Relaxed structures: amorphous Ti51Hf49 oxide

A learned potential made each cell by melting and quenching, and DFT then relaxed it at 0 K.

A cell of the glass, with its volume free (Hf16O66Ti17), relaxed in r2SCAN+rVV10:
99
Lattice="10.4618 0 0 0 10.4618 0 0 0 10.4618" pbc="T T T"
O 1.786 7.459 0.008
O 7.055 1.005 0.083
O 9.856 8.783 0.206
Ti 8.419 10.415 0.174
O 4.731 2.37 0.346
O 5.081 4.879 0.404
Hf 9.108 2.975 0.66
O 4.574 7.746 0.768
O 7.23 3.527 0.887
Ti 3.613 3.846 0.922
O 7.398 9.06 0.958
O 2.209 5.161 1.244
O 7.239 6.587 1.335
O 4.665 10.411 1.301
O 9.432 1.031 1.39
Ti 0.764 8.246 1.362
O 1.415 10.108 1.472
Ti 1.037 1.385 1.586
O 2.611 2.293 1.698
O 10.248 6.777 2.072
O 0.021 3.268 2.212
Hf 6.435 4.884 2.193
Ti 4.266 1.424 2.517
Hf 4.285 8.715 2.507
O 4.704 3.577 2.603
O 2.267 8.099 2.593
Hf 8.236 8.181 2.647
Hf 0.766 5.059 2.66
O 6.153 8.277 3.103
O 10.101 9.161 3.054
O 3.324 10.313 3.321
O 7.922 4.418 3.384
O 5.706 1.217 3.48
O 0.858 0.989 3.578
Ti 1.613 9.599 3.697
O 5.447 5.591 3.871
O 7.866 9.909 3.858
Ti 9.383 0.512 4.024
O 2.295 4.802 4.027
O 3.239 2.205 4.135
O 8.142 7.177 4.411
O 8.222 1.889 4.495
Hf 4.189 4.086 4.538
O 10.365 5.35 4.493
O 4.073 7.844 4.506
Hf 6.076 7.276 4.919
O 1.155 8.19 4.898
Hf 8.921 3.846 5.003
Hf 6.542 0.518 5.143
Ti 1.845 1.724 5.196
O 0.399 3.008 5.271
Hf 9.85 7.135 5.605
O 2.182 10.422 5.56
O 9.897 0.24 5.669
O 5.571 3.155 5.701
Ti 2.722 7.412 5.722
Hf 1.48 4.63 6.016
O 6.409 9.006 6.007
O 3.492 5.603 6.086
O 4.814 0.72 6.362
O 2.882 3.079 6.366
O 9.028 5.439 6.481
O 1.148 6.501 6.532
O 6.045 6.23 6.601
O 7.56 0.513 6.915
O 8.671 3.053 6.872
O 9.041 8.32 6.995
Ti 4.722 2.361 7.108
O 3.354 8.343 7.062
O 1.031 1.332 7.435
Hf 9.369 1.264 7.463
Ti 7.361 9.216 7.635
Hf 2.497 10.139 7.598
Ti 4.682 5.836 7.701
O 0.852 4.101 8.002
O 4.812 4.147 8.235
O 0.948 9.127 8.243
Hf 9.139 4.536 8.324
O 3.358 1.422 8.53
O 5.929 2.038 8.542
O 2.983 6.227 8.676
Ti 1.774 2.489 8.79
O 10.237 6.457 8.775
Ti 9.925 8.264 8.813
O 8.913 10.173 8.795
O 7.315 4.706 9.036
O 5.273 7.072 9.017
O 6.176 9.509 8.996
O 7.895 7.723 9.087
O 9.118 2.479 9.176
O 3.55 9.555 9.348
Ti 6.052 3.592 9.691
O 2.663 3.808 9.74
Hf 1.392 5.505 9.736
Ti 3.583 7.755 9.68
Hf 5.061 0.57 9.847
O 0.925 1.821 10.201
Ti 6.624 7.641 10.313
O 10.074 4.572 10.37

A cell of the glass, with its volume free (Hf16O66Ti17), relaxed in r2SCAN+rVV10:
99
Lattice="10.7444 0 0 0 10.7444 0 0 0 10.7444" pbc="T T T"
O 7.876 4.778 0.149
O 5.142 4.634 0.239
O 2.791 5.47 0.2
O 3.347 8.494 0.234
O 6.03 10.13 0.176
Hf 4.581 6.677 0.347
O 7.509 2.233 0.558
O 8.998 8.302 0.596
Hf 4.156 10.456 0.63
O 3.105 1.613 0.736
O 0.528 9.647 0.729
Hf 9.719 2.454 0.763
Ti 8.135 6.545 0.752
Ti 1.386 0.696 0.939
O 0.868 7.074 0.854
O 9.139 0.404 1.037
O 0.158 4.361 0.995
O 6.418 7.036 0.971
Hf 7.072 0.445 1.489
O 3.221 3.709 1.78
Ti 9.572 9.528 1.903
O 0.476 1.646 2.025
Hf 1.998 8.291 2.015
O 2.635 10.204 2.048
O 3.599 6.901 2.144
O 5.133 0.785 2.168
O 8.966 6.209 2.322
O 9.125 3.383 2.521
Ti 10.2 4.951 2.641
O 7.765 9.579 2.586
Ti 4.004 2.216 2.657
Ti 2.832 5.258 2.661
O 0.119 8.379 2.866
O 1.159 5.447 3.212
O 7.661 1.239 3.362
O 5.334 3.261 3.383
O 9.884 10.238 3.777
O 2.802 1.993 3.89
O 2.13 7.829 4.166
O 3.622 5.313 4.279
O 6.403 6.137 4.302
Ti 8.203 10.408 4.349
Hf 8.73 2.669 4.391
O 10.535 1.998 4.674
O 9.821 4.597 4.666
Ti 0.367 8.807 4.655
Hf 5.506 4.405 4.927
O 4.67 8.793 4.875
O 1.673 10.183 5.071
Ti 6.085 7.606 5.242
O 7.636 8.771 5.155
Hf 1.525 1.502 5.359
O 10.411 7.273 5.397
Ti 2.875 6.767 5.499
O 8.334 0.987 5.685
O 7.217 3.432 5.676
Ti 3.43 9.722 5.858
O 3.473 0.841 6.216
Ti 10.646 4.934 6.199
O 4.671 6.387 6.236
O 9.993 9.597 6.174
O 4.222 3.554 6.267
O 1.809 5.617 6.419
O 1.262 3.312 6.534
Hf 8.882 7.874 6.672
O 2.556 8.185 6.733
O 6.859 7.29 6.915
O 9.636 3.583 7.245
O 0.866 0.881 7.266
Hf 7.758 2.031 7.309
Ti 2.94 4.095 7.345
O 9.466 6.004 7.284
O 4.242 9.679 7.544
O 6.18 1.023 7.631
Ti 10.342 10.376 7.794
Ti 5.465 6.311 8.034
Hf 4.286 0.975 8.089
O 9.277 1.035 8.322
Hf 0.404 2.539 8.426
O 2.865 2.492 8.465
O 4.121 4.903 8.545
O 9.309 8.724 8.45
O 7.188 3.458 8.657
Hf 2.86 8.696 8.815
O 0.955 9.576 8.841
Hf 8.712 4.887 8.855
O 6.91 5.96 8.954
O 1.432 4.251 9.142
O 4.571 7.433 9.132
O 1.447 7.118 9.183
O 3.325 10.63 9.557
O 9.689 3.327 9.691
O 5.046 2.329 9.852
O 9.762 6.258 9.985
Hf 10.619 8.226 10.011
O 0.602 1.55 10.23
Hf 3.428 3.519 10.345
Ti 6.499 3.465 10.379
Ti 1.012 5.621 10.414

A cell of the glass, with its volume free (Hf16O66Ti17), relaxed in r2SCAN+rVV10:
99
Lattice="10.4777 0 0 0 10.4777 0 0 0 10.4777" pbc="T T T"
O 9.742 2.015 0.02
O 5.711 7.345 0.016
O 8.496 10.383 0.111
O 4.697 4.302 0.301
Hf 6.81 9.211 0.446
O 8.739 4.802 0.646
O 4.568 9.515 0.567
O 2.114 8.227 0.653
Hf 0.046 8.507 0.784
Ti 8.083 1.683 0.889
O 8.801 7.45 0.978
O 6.449 0.677 1.187
Hf 1.055 1.838 1.183
O 0.62 6.227 1.201
O 3.314 6.187 1.221
O 0.374 10.347 1.501
Ti 4.849 1.422 1.707
O 2.951 1.568 1.879
Ti 9.337 5.957 1.892
Ti 4.505 4.861 2.076
O 0.454 3.448 2.171
O 5.56 2.983 2.315
O 7.2 8.97 2.359
O 8.352 2.219 2.67
Hf 2.248 7.181 2.733
O 0.44 8.127 2.776
O 3.23 3.939 2.984
O 6.099 5.324 2.974
O 8.819 4.617 3.394
O 2.723 9.08 3.404
O 4.656 0.825 3.487
O 0.938 1.3 3.463
Ti 0.745 9.791 3.47
O 3.985 6.308 3.611
O 8.768 6.988 3.557
Hf 7.009 3.516 3.65
Hf 2.835 2.029 3.938
Hf 10.148 2.968 3.94
O 9.402 9.746 3.911
O 1.428 5.971 4.016
Ti 7.796 8.609 3.987
O 5.703 8.231 4.206
Hf 4.349 9.632 4.605
Ti 5.745 6.379 4.679
Hf 2.922 4.957 4.875
O 1.396 3.42 4.991
Ti 8.626 5.842 5.07
O 4.063 3.152 5.237
O 6.944 4.939 5.209
O 6.767 2.34 5.294
O 0.848 9.6 5.324
O 2.99 0.659 5.441
O 9.383 1.57 5.408
O 7.663 9.872 5.426
O 7.401 7.247 5.532
O 9.294 3.953 5.657
Ti 9.549 10.257 5.846
O 4.514 5.921 5.974
O 3.39 8.543 6.022
O 5.408 10.426 6.293
O 9.935 6.251 6.384
Hf 4.947 1.949 6.564
Ti 8.11 2.385 6.718
O 2.162 5.444 6.706
Hf 2.122 9.898 6.94
Hf 0.385 4.434 6.988
O 9.104 8.683 7.022
O 0.38 0.3 7.348
Hf 3.368 7.011 7.323
Hf 6.947 9.344 7.263
O 1.39 7.912 7.472
O 8.379 0.657 7.617
O 5.65 7.631 7.628
O 6.491 2.51 7.733
O 1.354 2.853 7.737
O 3.435 0.824 7.904
Ti 10.116 7.457 7.873
O 4.108 3.237 8.144
O 9.105 3.444 8.055
O 8.521 6.208 8.699
O 0.522 5.519 8.812
O 3.464 8.832 8.78
Ti 2.517 2.311 8.893
Ti 6.647 6.87 8.95
O 6.02 10.311 8.922
O 6.485 4.933 8.967
Hf 9.939 0.433 9.129
O 7.581 8.455 9.095
O 3.264 6.32 9.225
O 10.36 8.897 9.322
Ti 8.296 4.485 9.385
Ti 4.361 10.463 9.402
Ti 5.467 3.372 9.453
O 1.495 0.913 9.727
O 4.427 1.707 10.207
O 7.188 2.853 10.257
Hf 1.825 5.336 10.304
O 2.007 3.387 10.387
Ti 3.732 7.829 10.412

A cell of the glass, with its volume free (Hf16O66Ti17), relaxed in r2SCAN+rVV10:
99
Lattice="10.4114 0 0 0 10.4114 0 0 0 10.4114" pbc="T T T"
O 8.829 0.784 0.072
Hf 3.519 2.065 0.245
Ti 5.983 4.875 0.175
Ti 7.073 1.324 0.397
O 1.569 2.765 0.516
O 4.504 3.918 0.603
Hf 10.118 7.212 0.619
O 7.119 3.104 0.707
O 2.314 5.405 0.811
O 3.727 8.908 0.929
O 1.452 8.148 0.97
O 8.877 8.778 1.039
O 5.193 1.282 1.211
O 10.154 5.063 1.244
O 4.541 6.257 1.321
O 7.092 5.404 1.613
O 6.623 8.031 1.596
O 2.674 0.943 1.829
Hf 5.384 9.581 1.777
Hf 8.522 3.924 1.929
Ti 2.132 9.522 2.027
O 0.447 0.003 2.116
Ti 9.005 10.226 2.136
O 7.256 0.548 2.188
O 9.566 2.037 2.174
Ti 3.546 4.878 2.23
Ti 1.022 1.924 2.328
Ti 5.861 6.728 2.686
O 10.072 7.006 2.701
O 4.178 3.075 2.87
O 1.845 3.786 2.952
Ti 0.688 5.345 3.113
Ti 5.718 1.968 3.181
O 2.473 6.15 3.389
O 4.804 8.053 3.351
O 5.087 0.154 3.497
O 7.168 3.217 3.471
O 9.621 4.095 3.594
O 4.998 5.32 3.679
O 2.193 8.938 3.665
O 8.737 9.28 3.795
O 7.227 6.756 4.111
O 1.428 1.687 4.189
Hf 9.116 7.332 4.449
Hf 3.055 2.793 4.652
O 0.219 5.931 4.815
Hf 3.233 7.593 4.777
O 7.199 1.037 4.897
O 4.934 2.045 4.886
Hf 8.516 2.835 5.035
O 9.561 1.041 5.344
Ti 5.376 0.112 5.374
Hf 6.204 5.436 5.369
O 8.115 4.751 5.623
Ti 8.323 10.042 5.642
O 3.888 9.44 5.738
O 2.653 4.409 5.773
O 4.773 6.805 5.98
O 9.453 8.421 6.107
O 6.617 9.304 6.055
O 10.375 3.422 6.175
O 1.939 7.019 6.284
Hf 0.814 1.4 6.397
O 2.777 1.664 6.426
Ti 0.866 5.035 6.368
O 5.15 4.083 6.547
O 1.226 9.866 6.908
O 7.617 2.872 7.006
O 5.288 0.926 7.139
O 7.002 6.196 7.152
O 10.035 6 7.353
O 8.274 0.172 7.603
Ti 3.538 4.471 7.622
Hf 3.173 10.145 7.642
Ti 5.909 2.763 7.746
Hf 0.679 7.908 7.653
Hf 8.352 4.764 7.799
Hf 5.481 7.245 7.862
O 1.73 4.363 8.082
O 0.303 1.517 8.332
O 4.858 9.11 8.253
Ti 6.431 10.154 8.303
O 7.208 8.411 8.416
O 3.889 6.016 8.593
O 2.468 8.413 8.635
O 4.126 3.11 8.651
Ti 9.6 0.259 8.914
O 6.584 4.27 8.902
O 6.443 1.547 9.103
O 10.137 8.954 9.158
O 3.204 0.733 9.322
O 9.444 3.993 9.294
O 0.976 6.524 9.492
O 5.963 6.718 9.809
Hf 0.838 4.39 9.92
O 8.58 6.625 9.869
Ti 7.361 7.931 10.189
Hf 2.929 7.205 10.28
O 6.457 9.823 10.273
